Relaxed structures from a DFT study of an O vacancy near the interface of amorphous SiO2 on amorphous InGaZnO4 (model 2)

They can include metastable forms and reference structures, such as a clean host or a free molecule. Learned potentials proposed many of the starting structures, and made any amorphous part.

A reaction's end (Ga20H2In20O149Si35Zn20, charge +2), relaxed in r2SCAN:
246
Lattice="11 0 0 0 11 0 0 0 26.7144" pbc="T T T"
In 8.274 5.428 0.036
In 10.982 9.108 0.042
O 6.875 1.257 0.146
O 1.297 6.834 0.07
O 3.495 9.005 0.15
Zn 8.886 0.962 0.267
Zn 10.628 3.222 0.544
H 9.793 7.68 0.464
O 7.128 3.779 0.636
O 6.849 6.834 0.731
Zn 5.638 0.049 0.85
O 6.593 9.375 0.891
O 9.54 10.324 1.093
Ga 2.44 10.46 1.158
Zn 2.746 7.553 1.322
Zn 0.212 5.941 1.553
O 9.369 2.286 1.716
Zn 2.261 2.518 1.695
O 4.075 6.231 1.703
O 1.323 9.079 1.78
O 4.096 10.996 1.842
O 0.85 4.005 1.879
O 9.28 5.555 1.926
O 1.485 0.817 2.103
In 8.103 9.528 2.473
Zn 10.477 0.771 2.552
In 5.833 6.688 2.603
In 7.93 3.408 2.743
O 3.388 3.318 2.948
O 1.483 6.705 2.874
In 3.008 5.304 3.315
O 7.557 7.732 3.412
O 6.546 2.083 3.48
Ga 4.522 10.205 3.528
O 8.881 0.039 3.609
O 6.942 5.166 3.61
O 3.427 8.726 3.643
Ga 8.766 6.108 3.709
Ga 1.459 8.448 3.666
O 6.369 10.253 3.702
In 0.247 3.671 3.885
Zn 4.717 2.418 3.996
Zn 1.886 0.769 4.272
O 0.194 1.686 4.272
O 9.29 4.163 4.315
O 4.567 6.347 4.407
O 3.831 0.623 4.482
Ga 7.278 0.789 4.6
O 10.102 6.958 4.57
O 0.851 9.988 4.583
O 1.661 4.702 5.084
Zn 10.03 0.121 5.236
Zn 6.93 8.675 5.211
Ga 5.839 5.193 5.308
Ga 3.711 7.786 5.44
O 4.579 3.756 5.488
O 1.786 7.778 5.516
O 8.649 1.464 5.726
O 5.032 9.097 5.851
O 6.664 6.804 6.139
O 8.371 9.645 6.074
Ga 2.837 3.674 6.182
In 0.21 6.414 6.229
O 6.19 1.002 6.262
O 2.447 1.848 6.312
O 7.086 4.271 6.386
In 4.271 0.173 6.545
In 9.116 3.35 6.455
Ga 1.097 9.52 6.456
O 0.044 0.043 6.917
O 3.965 6.752 7.001
O 9.547 5.354 7.136
O 2.72 9.884 7.232
Zn 6.236 2.757 7.325
Ga 7.756 5.868 7.338
Zn 7.925 0.502 7.398
Ga 0.941 1.55 7.428
O 10.995 3.123 7.404
Zn 5.542 7.805 7.488
O 10.893 8.384 7.462
Ga 9.065 8.902 7.593
O 2.868 4.19 7.923
O 8.089 2.374 8.166
O 1.081 6.135 8.215
Ga 2.993 6.046 8.377
O 8.225 7.462 8.36
O 4.425 0.673 8.599
Zn 0.154 4.488 8.823
O 8.4 10.189 8.786
Zn 3.369 2.564 8.896
O 5.423 3.11 9.015
O 5.44 8.838 9.009
O 1.703 1.477 9.097
O 7.21 5.292 9.059
In 3.538 9.77 9.189
Ga 0.675 7.877 9.264
O 2.589 7.796 9.542
O 4.218 5.842 9.793
Ga 8.738 6.208 9.83
Ga 8.622 2.747 9.874
Ga 5.675 4.699 9.928
O 0.521 9.634 10.046
O 9.989 1.543 10.148
Zn 9.828 10.604 10.08
O 9.509 4.426 10.185
O 10.338 7.12 10.248
In 7.009 8.952 10.341
In 5.284 1.381 10.463
Ga 0.718 2.001 10.535
O 1.05 3.85 10.783
O 3.704 2.687 10.863
O 7.363 2.172 11.123
Ga 3.723 7.114 11.149
O 3.494 10.636 11.074
O 7.889 7.137 11.192
O 6.093 10.653 11.314
O 8.72 9.754 11.537
Ga 2.737 3.95 11.672
O 5.922 4.772 11.752
O 5.334 7.913 11.848
In 1.577 10.141 11.771
Zn 10.579 4.691 11.949
O 0.924 1.132 12.117
O 3.01 5.712 12.236
In 9.662 7.968 12.278
O 2.728 8.291 12.284
In 7.61 0.401 12.489
Zn 6.923 3.415 12.688
In 6.697 6.435 12.796
In 4.403 9.676 12.773
O 10.801 6.326 12.855
Zn 1.479 7.083 13.198
O 0.323 9.076 13.32
O 2.553 3.459 13.434
O 6.177 1.863 13.492
O 8.079 4.76 13.54
O 10.332 3.479 13.604
O 8.171 7.6 13.849
O 2.457 10.502 13.817
O 9.005 0.737 13.858
In 0.936 2.12 13.919
O 5.649 10.495 14.181
In 3.46 5.098 14.285
O 5.27 6.253 14.416
Si 1.153 9.871 14.511
Si 9.169 4.112 14.582
Si 5.62 1.01 14.766
O 0.181 0.09 15.012
O 2.177 6.532 15.1
O 4.152 1.531 15.224
Si 9.537 10.998 15.161
O 8.298 3.039 15.433
Si 8.176 8.121 15.382
O 8.981 9.508 15.353
Si 5.3 7.253 15.731
O 4.032 8.262 15.659
O 1.645 2.486 15.755
O 9.856 5.024 15.752
O 6.611 8.153 15.826
O 1.444 8.939 15.79
O 6.6 1.169 16.06
Si 3.174 2.41 16.143
Si 2.526 7.787 16.091
O 3.894 3.978 16.158
O 9.197 0.804 16.51
Si 7.99 1.873 16.503
O 8.882 7.247 16.525
O 5.081 6.224 16.967
Si 9.407 5.837 17.083
Si 4.651 4.743 17.437
O 3.186 1.924 17.673
O 2.541 7.522 17.672
O 5.923 3.904 17.884
O 8.247 5.081 17.926
O 7.983 2.436 18.016
O 10.585 6.145 18.152
O 0.762 0.717 18.38
Si 7.408 3.844 18.527
O 3.62 4.802 18.655
Si 2.019 1.726 18.765
O 1.363 3.128 19.238
Si 2.567 7.878 19.25
O 9.88 9.705 19.22
Si 10.846 0.003 19.521
O 2.978 9.408 19.558
Si 10.847 6.493 19.715
O 1.12 7.474 19.833
O 2.874 1.05 19.969
O 7.372 3.864 20.144
O 3.637 6.985 20.053
Si 3.761 5.389 20.164
O 9.87 1.07 20.284
O 9.658 7.361 20.426
O 0.08 5.082 20.506
Si 9.258 8.923 20.538
Si 1.217 3.926 20.635
Si 2.519 10.595 20.564
O 0.916 10.505 20.651
O 5.198 5.136 20.79
O 7.651 8.983 20.862
O 2.605 4.671 21.029
Si 6.482 4.399 21.382
Si 9.319 0.531 21.712
O 7.694 0.481 21.793
O 0.935 2.795 21.769
O 9.738 9.911 21.807
O 3.117 10.547 22.046
Si 7.151 9.958 22.081
O 5.562 9.802 22.19
O 5.939 3.173 22.298
O 7.308 5.471 22.251
O 9.949 1.443 22.885
Si 4.387 10.543 23.007
Si 0.389 2.15 23.127
O 9.565 4.926 23.431
O 8.856 7.38 23.365
O 4.982 0.979 23.463
Si 8.242 5.869 23.491
Si 5.351 2.536 23.634
O 7.712 9.67 23.608
O 1.286 1.073 23.977
O 3.947 3.208 24.176
O 0.393 3.334 24.227
Si 8.863 8.736 24.222
O 0.892 5.875 24.381
O 3.907 9.784 24.352
Si 10.728 4.756 24.506
O 6.457 2.794 24.818
O 10.229 9.279 24.811
O 7.505 5.708 24.9
O 3.091 7.257 24.901
O 5.514 8.115 25.444
Si 3.942 8.555 25.378
Si 2.033 6.18 25.483
Si 1.115 1.113 25.593
Si 3.417 3.324 25.691
O 8.119 8.311 25.76
O 2.769 4.78 25.931
O 10.176 4.721 26.061
O 10.666 1.579 26.161
O 2.274 2.211 26.2
O 1.476 10.664 26.24
Si 6.287 2.738 26.429
H 8.905 8.055 26.437
Si 6.645 8.149 26.547
O 4.67 2.935 26.693

A reaction's end (Ga20H2In20O149Si35Zn20, charge +2), relaxed in r2SCAN:
246
Lattice="11 0 0 0 11 0 0 0 26.7144" pbc="T T T"
O 4.692 3.069 0.003
In 0.077 9.23 -0.001
O 1.189 6.955 0.052
O 6.873 1.304 0.165
O 3.536 9.027 0.206
Zn 8.891 0.971 0.252
Zn 10.586 3.262 0.511
O 7.18 3.815 0.612
O 6.726 6.807 0.722
Zn 5.661 0.034 0.81
O 6.662 9.399 0.857
O 9.572 10.32 1.035
Ga 2.491 10.505 1.184
Zn 2.735 7.573 1.322
Zn 0.238 5.92 1.555
O 9.373 2.292 1.698
Zn 2.254 2.552 1.68
O 4.014 6.214 1.715
O 4.141 0.051 1.848
O 1.332 9.128 1.764
O 0.821 4.019 1.871
O 9.276 5.697 1.863
H 9.753 7.706 1.947
O 1.505 0.841 2.124
H 10.187 8.272 2.196
In 8.097 9.541 2.446
Zn 10.496 0.798 2.543
In 5.791 6.695 2.589
In 7.9 3.407 2.696
O 1.471 6.741 2.871
O 3.325 3.319 3.004
In 2.983 5.32 3.341
O 7.523 7.742 3.4
O 6.531 2.095 3.476
Ga 4.54 10.229 3.523
O 8.895 0.047 3.567
O 6.921 5.168 3.583
O 3.442 8.748 3.626
Ga 8.734 6.109 3.695
Ga 1.491 8.477 3.669
O 6.382 10.267 3.704
In 0.237 3.674 3.883
Zn 4.704 2.427 3.994
Zn 1.891 0.807 4.295
O 0.181 1.696 4.277
O 9.268 4.171 4.251
O 4.556 6.357 4.409
O 3.839 0.628 4.493
Ga 7.276 0.799 4.584
O 10.058 6.94 4.594
O 0.855 10.001 4.578
O 1.634 4.72 5.094
Zn 10.02 0.099 5.22
Zn 6.94 8.669 5.192
Ga 5.836 5.194 5.292
Ga 3.716 7.795 5.447
O 4.571 3.767 5.489
O 1.793 7.786 5.506
O 8.65 1.458 5.705
O 5.043 9.098 5.848
O 8.386 9.646 6.048
O 6.662 6.799 6.127
Ga 2.825 3.68 6.176
In 0.206 6.411 6.221
O 6.196 1.005 6.256
O 2.426 1.855 6.289
In 9.108 3.345 6.432
O 7.088 4.267 6.363
In 4.288 0.159 6.543
Ga 1.095 9.524 6.453
O 0.036 0.04 6.907
O 3.963 6.758 7.003
O 9.545 5.338 7.132
O 2.723 9.881 7.222
Zn 6.231 2.762 7.312
Ga 7.758 5.862 7.321
Zn 7.922 0.504 7.386
Ga 0.929 1.55 7.415
O 10.984 3.12 7.388
O 10.893 8.382 7.449
Zn 5.553 7.795 7.485
Ga 9.064 8.902 7.576
O 2.861 4.189 7.917
O 8.085 2.374 8.15
O 1.074 6.132 8.205
O 8.225 7.459 8.338
Ga 2.986 6.046 8.373
O 4.419 0.671 8.591
Zn 0.135 4.488 8.807
O 8.395 10.186 8.768
Zn 3.362 2.561 8.884
O 5.417 3.11 9.003
O 7.2 5.295 9.041
O 5.438 8.839 8.997
O 1.696 1.476 9.081
In 3.534 9.764 9.181
Ga 0.667 7.874 9.253
O 2.581 7.793 9.533
O 4.213 5.84 9.786
Ga 8.729 6.206 9.816
Ga 8.613 2.743 9.861
Ga 5.671 4.698 9.916
O 0.51 9.631 10.03
O 9.982 1.539 10.128
Zn 9.817 10.601 10.069
O 9.497 4.423 10.174
O 10.328 7.118 10.234
In 6.999 8.951 10.335
In 5.281 1.384 10.452
Ga 0.71 1.998 10.521
O 3.697 2.684 10.848
O 1.039 3.846 10.771
O 7.357 2.167 11.113
Ga 3.717 7.107 11.144
O 3.484 10.63 11.063
O 7.88 7.134 11.177
O 6.082 10.652 11.301
O 8.707 9.751 11.524
Ga 2.725 3.943 11.66
O 5.924 4.766 11.738
O 5.327 7.911 11.839
In 1.566 10.136 11.755
Zn 10.566 4.682 11.941
O 0.913 1.128 12.103
O 3.003 5.703 12.226
In 9.654 7.964 12.264
O 2.718 8.284 12.272
In 7.591 0.394 12.486
Zn 6.923 3.411 12.683
O 10.791 6.322 12.84
In 6.692 6.429 12.784
In 4.388 9.67 12.766
Zn 1.473 7.067 13.181
O 0.313 9.074 13.297
O 2.545 3.446 13.42
O 6.16 1.866 13.483
O 8.078 4.758 13.534
O 10.33 3.48 13.601
O 9 0.724 13.841
O 8.165 7.593 13.834
O 2.45 10.495 13.802
In 0.928 2.111 13.909
O 5.644 10.496 14.161
In 3.453 5.079 14.276
O 5.262 6.238 14.398
Si 1.144 9.863 14.492
Si 9.166 4.11 14.58
Si 5.609 1.007 14.758
O 0.175 0.082 14.995
O 2.166 6.516 15.078
Si 9.532 10.986 15.145
O 4.143 1.52 15.23
O 8.978 9.496 15.338
O 8.292 3.028 15.416
Si 8.166 8.113 15.368
O 4.021 8.248 15.629
O 1.633 2.473 15.745
Si 5.291 7.242 15.71
O 9.845 5.017 15.761
O 6.596 8.151 15.799
O 1.432 8.924 15.764
O 6.597 1.156 16.044
Si 3.157 2.396 16.147
Si 2.516 7.773 16.064
O 3.873 3.968 16.153
O 9.194 0.793 16.492
Si 7.988 1.86 16.486
O 8.857 7.236 16.516
O 5.079 6.213 16.946
Si 9.386 5.833 17.09
Si 4.644 4.735 17.422
O 2.534 7.508 17.644
O 3.164 1.913 17.678
O 5.911 3.88 17.852
O 8.225 5.068 17.923
O 7.981 2.42 17.997
O 10.549 6.159 18.169
O 0.744 0.732 18.439
Si 7.391 3.82 18.509
O 3.621 4.81 18.645
Si 2.018 1.728 18.796
Si 2.563 7.891 19.215
O 1.384 3.142 19.26
O 9.871 9.724 19.303
O 2.968 9.427 19.496
Si 10.85 0.013 19.596
Si 10.844 6.512 19.726
O 1.121 7.492 19.807
O 2.889 1.054 19.992
O 3.642 7.013 20.022
O 7.34 3.812 20.122
Si 3.774 5.419 20.145
O 9.891 1.08 20.383
O 0.099 5.104 20.512
O 9.679 7.373 20.478
Si 1.241 3.958 20.646
Si 9.287 8.935 20.638
Si 2.55 10.582 20.559
O 5.222 5.179 20.75
O 0.951 10.504 20.691
O 2.629 4.708 21.03
O 7.695 8.986 21.022
Si 6.477 4.402 21.352
Si 9.379 0.531 21.824
O 0.97 2.842 21.795
O 9.809 9.92 21.887
O 7.76 0.473 21.984
O 3.199 10.455 22.013
O 7.358 5.46 22.178
O 5.897 3.221 22.3
Si 7.242 9.94 22.279
O 5.653 9.808 22.399
O 10.032 1.46 22.972
Si 4.399 10.565 23.057
Si 0.458 2.202 23.164
O 4.875 1.059 23.445
O 9.578 4.867 23.414
O 8.869 7.307 23.421
Si 8.242 5.804 23.466
Si 5.307 2.593 23.639
O 7.836 9.624 23.782
O 1.393 1.145 24.001
O 3.941 3.326 24.21
O 0.468 3.387 24.269
O 0.874 5.943 24.364
Si 8.885 8.571 24.419
O 3.885 9.862 24.424
Si 10.74 4.791 24.5
O 6.433 2.779 24.814
O 7.445 5.565 24.83
O 3.081 7.334 24.947
O 10.338 9.089 24.853
O 5.554 8.187 25.449
Si 3.981 8.607 25.419
Si 1.984 6.277 25.486
Si 1.187 1.197 25.612
Si 3.428 3.451 25.729
O 8.224 8.092 25.876
O 2.721 4.885 25.975
O 10.174 4.785 26.052
O 10.713 1.602 26.162
O 2.308 2.309 26.248
O 1.574 10.749 26.247
Si 6.297 2.787 26.426
Si 6.733 8.144 26.526
In 8.243 5.533 26.687

A reaction's end (Ga20H2In20O149Si35Zn20, charge +2), relaxed in HSE06:
246
Lattice="11 0 0 0 11 0 0 0 26.7144" pbc="T T T"
O 1.275 6.939 0.059
In 10.967 9.25 0.14
Zn 8.863 1.118 0.208
O 6.851 1.334 0.206
O 3.517 9.078 0.169
Zn 10.587 3.341 0.493
O 7.156 3.844 0.589
O 6.76 6.79 0.709
O 6.791 9.38 0.887
Zn 5.756 10.986 0.928
O 9.636 10.591 1.05
Ga 2.491 10.543 1.167
Zn 2.776 7.628 1.316
Zn 0.356 5.984 1.539
H 9.697 8.236 1.556
O 9.344 2.421 1.695
Zn 2.268 2.599 1.67
O 4.044 6.27 1.741
H 9.242 6.909 1.671
O 9.304 5.932 1.81
O 1.373 9.152 1.79
O 4.161 0.02 1.856
O 0.799 4.072 1.869
O 1.548 0.889 2.131
In 8.355 9.4 2.401
Zn 10.465 0.854 2.493
In 5.822 6.691 2.597
In 7.827 3.374 2.729
O 1.505 6.767 2.908
O 3.339 3.374 2.99
In 3.006 5.356 3.353
O 7.528 7.694 3.435
O 6.494 2.045 3.472
Ga 4.536 10.237 3.537
O 6.903 5.144 3.587
O 8.873 10.983 3.581
Ga 1.504 8.512 3.673
O 3.446 8.758 3.677
O 6.368 10.212 3.718
Ga 8.689 6.103 3.84
In 0.226 3.704 3.873
Zn 4.67 2.424 4.016
O 0.151 1.728 4.218
O 9.257 4.226 4.162
Zn 1.871 0.818 4.278
O 4.561 6.365 4.42
O 3.829 0.625 4.52
Ga 7.269 0.731 4.553
O 10.052 6.962 4.623
O 0.865 10.021 4.594
O 1.613 4.725 5.087
Zn 10.035 0.149 5.194
Zn 6.914 8.704 5.168
Ga 5.807 5.192 5.32
O 4.542 3.777 5.497
O 1.782 7.807 5.526
Ga 3.705 7.799 5.461
O 8.63 1.483 5.657
O 5.032 9.083 5.905
O 6.659 6.775 6.13
O 8.338 9.658 6.097
Ga 2.795 3.692 6.179
In 0.205 6.434 6.234
O 6.194 0.978 6.252
O 2.376 1.882 6.267
O 7.078 4.244 6.358
In 9.091 3.314 6.466
Ga 1.091 9.539 6.462
In 4.301 0.126 6.552
O 0.024 0.055 6.895
O 3.949 6.747 7.008
O 9.531 5.312 7.054
O 2.708 9.906 7.25
Zn 6.235 2.731 7.311
Ga 7.758 5.84 7.315
Zn 7.911 0.455 7.354
Ga 0.922 1.551 7.422
O 10.95 3.103 7.42
Zn 5.547 7.777 7.49
O 10.89 8.397 7.464
Ga 9.055 8.888 7.588
O 2.835 4.194 7.922
O 8.082 2.329 8.155
O 1.054 6.131 8.205
O 8.251 7.418 8.318
Ga 2.971 6.051 8.381
O 4.421 0.661 8.593
Zn 0.149 4.476 8.821
O 8.383 10.155 8.789
Zn 3.352 2.567 8.894
O 5.413 3.111 8.996
O 7.196 5.286 9.033
O 5.435 8.811 9.017
O 1.685 1.489 9.085
In 3.546 9.748 9.186
Ga 0.652 7.878 9.265
O 2.564 7.783 9.532
O 4.205 5.838 9.787
Ga 8.715 6.204 9.817
Ga 8.616 2.723 9.861
Ga 5.665 4.699 9.909
O 0.485 9.619 10.061
Zn 9.79 10.587 10.091
O 9.976 1.526 10.159
O 9.488 4.413 10.162
O 10.31 7.115 10.236
In 5.295 1.393 10.428
In 6.981 8.959 10.353
Ga 0.705 1.979 10.535
O 1.036 3.823 10.791
O 3.716 2.683 10.854
O 7.353 2.16 11.11
O 3.461 10.587 11.061
Ga 3.706 7.091 11.154
O 7.858 7.135 11.171
O 6.068 10.667 11.285
O 8.675 9.736 11.544
Ga 2.724 3.92 11.674
O 5.943 4.77 11.726
In 1.556 10.118 11.762
Zn 10.554 4.668 11.947
O 5.308 7.905 11.855
O 0.927 1.117 12.116
O 3.009 5.678 12.23
In 9.632 7.954 12.263
O 2.703 8.262 12.272
In 7.561 0.386 12.491
Zn 6.916 3.405 12.682
O 10.772 6.321 12.821
In 6.678 6.425 12.781
In 4.361 9.655 12.761
Zn 1.448 7.066 13.193
O 0.305 9.055 13.298
O 2.541 3.444 13.434
O 6.162 1.856 13.488
O 10.324 3.456 13.605
O 8.069 4.728 13.562
O 8.15 7.569 13.831
O 2.436 10.47 13.799
O 8.957 0.658 13.86
In 0.929 2.108 13.912
O 5.613 10.492 14.136
In 3.441 5.081 14.278
O 5.253 6.225 14.396
Si 1.131 9.847 14.49
Si 9.163 4.076 14.592
Si 5.599 0.993 14.749
O 0.158 0.06 14.987
O 2.163 6.513 15.074
O 4.143 1.521 15.225
Si 9.519 10.934 15.152
O 8.314 2.979 15.428
Si 8.156 8.074 15.369
O 9.005 9.432 15.353
O 4.018 8.236 15.619
O 1.635 2.445 15.742
Si 5.285 7.231 15.703
O 9.852 4.98 15.766
O 6.587 8.143 15.788
O 1.429 8.913 15.761
O 6.589 1.119 16.031
Si 3.158 2.392 16.142
O 3.858 3.969 16.147
Si 2.516 7.768 16.057
O 9.173 0.729 16.501
Si 7.981 1.808 16.481
O 8.81 7.17 16.512
O 5.073 6.206 16.937
Si 9.389 5.794 17.092
Si 4.652 4.725 17.406
O 2.542 7.5 17.632
O 3.176 1.919 17.672
O 5.931 3.871 17.788
O 8.265 5.005 17.941
O 7.96 2.362 17.991
O 10.55 6.166 18.156
O 0.766 0.74 18.434
Si 7.388 3.772 18.485
O 3.659 4.793 18.65
Si 2.038 1.731 18.793
Si 2.579 7.888 19.199
O 1.406 3.14 19.265
O 9.894 9.74 19.291
O 2.986 9.422 19.472
Si 10.876 0.02 19.59
Si 10.858 6.518 19.709
O 1.142 7.485 19.788
O 2.915 1.048 19.976
O 3.661 7.012 19.999
O 7.294 3.753 20.089
Si 3.788 5.422 20.14
O 9.924 1.092 20.372
O 0.109 5.108 20.489
O 9.71 7.393 20.463
Si 2.577 10.576 20.536
Si 1.251 3.968 20.64
Si 9.316 8.952 20.625
O 0.98 10.502 20.673
O 5.22 5.182 20.769
O 2.632 4.727 21.019
O 7.728 8.999 21.009
Si 6.498 4.412 21.321
Si 9.401 0.549 21.808
O 0.981 2.866 21.798
O 9.835 9.942 21.869
O 7.786 0.482 21.964
O 7.442 5.501 22.024
O 3.241 10.444 21.979
O 5.961 3.271 22.334
Si 7.282 9.95 22.267
O 5.695 9.804 22.389
O 10.036 1.491 22.955
Si 4.436 10.569 23.023
Si 0.454 2.239 23.166
Si 8.263 5.848 23.349
O 4.914 1.069 23.379
O 9.598 4.915 23.365
O 8.905 7.341 23.375
Si 5.334 2.595 23.627
O 7.881 9.646 23.769
O 1.374 1.184 24.014
O 3.958 3.301 24.19
O 0.456 3.439 24.253
O 0.88 5.982 24.374
Si 8.908 8.576 24.411
O 3.917 9.883 24.392
Si 10.734 4.843 24.473
O 7.376 5.567 24.647
O 6.432 2.756 24.83
O 3.114 7.356 24.919
O 10.326 9.077 24.947
Si 3.986 8.643 25.402
Si 2.025 6.299 25.465
O 5.555 8.229 25.496
Si 1.161 1.229 25.622
Si 3.429 3.452 25.697
O 8.196 8.02 25.809
O 2.759 4.899 25.918
O 10.101 4.843 26.007
O 10.703 1.712 26.138
O 2.303 2.337 26.238
O 1.502 10.788 26.279
Si 6.266 2.787 26.434
In 8.135 5.503 26.494
Si 6.757 8.15 26.537
O 4.675 3.087 26.709

A reaction's end (Ga20H2In20O149Si35Zn20, charge +2), relaxed in HSE06:
246
Lattice="11 0 0 0 11 0 0 0 26.7144" pbc="T T T"
O 1.221 6.918 0.042
Zn 8.879 0.972 0.241
O 6.857 1.295 0.152
O 3.525 9.031 0.168
Zn 10.58 3.262 0.513
O 7.178 3.801 0.607
O 6.741 6.801 0.718
Zn 5.646 0.004 0.767
O 6.661 9.382 0.854
O 9.552 10.319 1.029
Ga 2.483 10.508 1.172
Zn 2.739 7.572 1.292
Zn 0.256 5.921 1.546
O 9.354 2.289 1.687
Zn 2.255 2.563 1.687
O 4.033 6.241 1.732
O 1.327 9.128 1.739
O 4.14 0.026 1.833
O 9.286 5.715 1.846
O 0.808 4.011 1.882
H 9.752 7.723 1.96
O 1.511 0.846 2.115
H 10.192 8.288 2.199
In 8.085 9.542 2.446
Zn 10.486 0.815 2.547
In 5.811 6.685 2.585
In 7.895 3.393 2.699
O 1.49 6.749 2.867
O 3.35 3.35 2.98
In 3 5.336 3.339
O 7.524 7.743 3.39
O 6.538 2.098 3.493
Ga 4.539 10.241 3.517
O 8.888 0.035 3.565
O 6.934 5.168 3.576
O 3.448 8.761 3.64
Ga 8.745 6.099 3.675
Ga 1.514 8.479 3.662
O 6.378 10.266 3.707
In 0.242 3.681 3.891
Zn 4.701 2.437 3.995
O 9.273 4.157 4.228
Zn 1.885 0.797 4.295
O 0.184 1.706 4.261
O 4.567 6.362 4.408
O 3.841 0.629 4.499
Ga 7.273 0.792 4.588
O 10.056 6.915 4.598
O 0.867 9.993 4.572
O 1.648 4.715 5.074
Zn 10.017 0.095 5.221
Zn 6.944 8.661 5.194
Ga 5.847 5.199 5.289
Ga 3.724 7.797 5.45
O 4.578 3.781 5.485
O 1.798 7.791 5.505
O 8.646 1.454 5.703
O 5.049 9.093 5.862
O 6.661 6.787 6.135
O 8.388 9.639 6.054
Ga 2.834 3.692 6.171
In 0.201 6.437 6.223
O 6.195 1 6.263
O 2.429 1.875 6.288
In 9.101 3.334 6.421
O 7.099 4.264 6.357
Ga 1.112 9.528 6.45
In 4.297 0.153 6.548
O 0.063 0.048 6.887
O 3.951 6.773 7.011
O 9.553 5.322 7.115
O 2.733 9.892 7.23
Zn 6.24 2.767 7.317
Ga 7.769 5.854 7.316
Zn 7.921 0.5 7.389
Ga 0.938 1.561 7.409
O 10.966 3.111 7.37
Zn 5.548 7.789 7.493
O 10.902 8.397 7.45
Ga 9.068 8.901 7.579
O 2.868 4.205 7.907
O 8.089 2.374 8.153
O 1.063 6.138 8.195
O 8.249 7.442 8.315
Ga 2.974 6.055 8.376
O 4.417 0.67 8.595
Zn 0.069 4.512 8.757
O 8.398 10.179 8.765
Zn 3.348 2.583 8.898
O 5.418 3.122 9.005
O 7.187 5.315 9.035
O 5.444 8.837 9.009
O 1.679 1.509 9.082
In 3.548 9.758 9.183
Ga 0.657 7.885 9.262
O 2.566 7.797 9.534
O 4.203 5.851 9.79
Ga 8.71 6.224 9.817
Ga 8.612 2.743 9.864
Ga 5.663 4.714 9.915
O 0.488 9.63 10.056
Zn 9.796 10.602 10.084
O 9.973 1.542 10.153
O 9.487 4.431 10.158
O 10.31 7.13 10.229
In 5.288 1.403 10.431
In 6.969 8.964 10.369
Ga 0.7 2.002 10.534
O 1.036 3.835 10.813
O 3.715 2.698 10.857
O 7.352 2.174 11.114
O 3.463 10.598 11.061
Ga 3.702 7.102 11.158
O 7.86 7.148 11.178
O 6.068 10.681 11.293
O 8.674 9.75 11.533
Ga 2.722 3.932 11.682
O 5.943 4.785 11.731
In 1.555 10.134 11.761
Zn 10.566 4.684 11.944
O 5.31 7.919 11.853
O 0.921 1.129 12.113
O 3.01 5.691 12.239
In 9.634 7.97 12.264
O 2.704 8.276 12.277
In 7.568 0.404 12.489
Zn 6.91 3.417 12.687
O 10.774 6.338 12.82
In 6.681 6.437 12.79
In 4.36 9.67 12.766
Zn 1.451 7.077 13.199
O 0.303 9.071 13.299
O 2.55 3.452 13.443
O 6.166 1.863 13.494
O 10.322 3.468 13.607
O 8.066 4.741 13.567
O 8.15 7.589 13.835
O 2.433 10.486 13.8
O 8.958 0.671 13.864
In 0.93 2.121 13.91
O 5.612 10.5 14.147
In 3.443 5.09 14.288
O 5.254 6.238 14.404
Si 1.129 9.861 14.493
Si 9.161 4.087 14.594
Si 5.602 1.002 14.757
O 0.156 0.071 14.995
O 2.165 6.524 15.08
O 4.145 1.529 15.229
Si 9.517 10.952 15.161
O 8.309 2.996 15.435
Si 8.158 8.089 15.376
O 8.996 9.453 15.364
O 4.02 8.245 15.636
O 1.636 2.455 15.743
Si 5.286 7.238 15.715
O 9.852 4.99 15.767
O 6.591 8.146 15.802
O 1.432 8.924 15.762
O 6.588 1.136 16.042
Si 3.158 2.398 16.146
Si 2.515 7.778 16.067
O 3.863 3.973 16.158
O 9.173 0.752 16.508
Si 7.978 1.829 16.494
O 8.826 7.188 16.514
O 5.072 6.21 16.947
Si 9.392 5.805 17.092
Si 4.649 4.73 17.422
O 2.532 7.508 17.642
O 3.171 1.917 17.674
O 5.926 3.884 17.826
O 8.258 5.027 17.941
O 7.959 2.386 18.005
O 10.556 6.16 18.156
O 0.762 0.731 18.43
Si 7.391 3.797 18.508
O 3.648 4.798 18.66
Si 2.031 1.725 18.792
Si 2.572 7.884 19.211
O 1.398 3.134 19.265
O 9.891 9.724 19.279
O 2.979 9.417 19.49
Si 10.866 0.009 19.581
Si 10.853 6.509 19.712
O 1.134 7.479 19.802
O 2.906 1.044 19.978
O 3.653 7.008 20.014
O 7.318 3.802 20.116
Si 3.781 5.418 20.154
O 9.905 1.077 20.359
O 0.101 5.099 20.492
O 9.693 7.378 20.456
Si 2.564 10.575 20.544
Si 1.244 3.959 20.641
Si 9.3 8.937 20.607
O 0.966 10.502 20.675
O 5.214 5.178 20.786
O 2.624 4.717 21.026
O 7.709 8.987 20.984
Si 6.474 4.389 21.356
Si 9.385 0.528 21.794
O 0.969 2.855 21.797
O 7.77 0.467 21.948
O 9.816 9.921 21.854
O 3.218 10.454 21.994
O 7.36 5.437 22.183
Si 7.261 9.935 22.244
O 5.907 3.197 22.293
O 5.673 9.797 22.364
O 10.031 1.455 22.945
Si 4.422 10.547 23.031
Si 0.448 2.202 23.153
O 4.904 1.032 23.44
O 9.58 4.871 23.413
O 8.858 7.302 23.412
Si 8.241 5.798 23.466
Si 5.321 2.569 23.63
O 7.856 9.627 23.746
O 1.38 1.148 23.993
O 3.951 3.291 24.192
O 0.443 3.372 24.269
O 0.881 5.92 24.36
Si 8.88 8.566 24.405
O 3.906 9.835 24.389
Si 10.735 4.785 24.5
O 6.439 2.771 24.806
O 7.455 5.563 24.832
O 3.084 7.32 24.92
O 10.333 9.065 24.857
Si 3.98 8.592 25.394
Si 2 6.259 25.468
O 5.548 8.168 25.452
Si 1.183 1.213 25.601
Si 3.44 3.437 25.705
O 2.754 4.876 25.941
O 8.209 8.104 25.855
O 10.165 4.78 26.046
O 10.714 1.603 26.163
O 2.31 2.315 26.232
O 1.569 10.765 26.236
Si 6.297 2.778 26.416
Si 6.732 8.132 26.519
O 4.696 3.057 26.698
In 8.239 5.516 26.687
In 0.062 9.277 26.704
